Relaxed crystal structures

Hf3Co2Si3 (Cmcm), no spin, relaxed in r2SCAN:
{"group": "Cmcm", "cell": {"a": 3.8, "b": 9.899, "c": 12.716}, "sites": [["Hf", "4c", 0, 0.135, 0.25], ["Hf", "8f", 0, 0.4245, 0.1167], ["Co", "8f", 0, 0.2792, 0.5798], ["Si", "4c", 0, 0.8343, 0.25], ["Si", "8f", 0, 0.1102, 0.0422]]}

BaCoSi2 (Cmcm), no spin, relaxed in r2SCAN:
{"group": "Cmcm", "cell": {"a": 4.685, "b": 17.185, "c": 4.013}, "sites": [["Ba", "4c", 0, 0.1063, 0.25], ["Co", "4c", 0, 0.3169, 0.25], ["Si", "4c", 0, 0.4579, 0.25], ["Si", "4c", 0, 0.7471, 0.25]]}
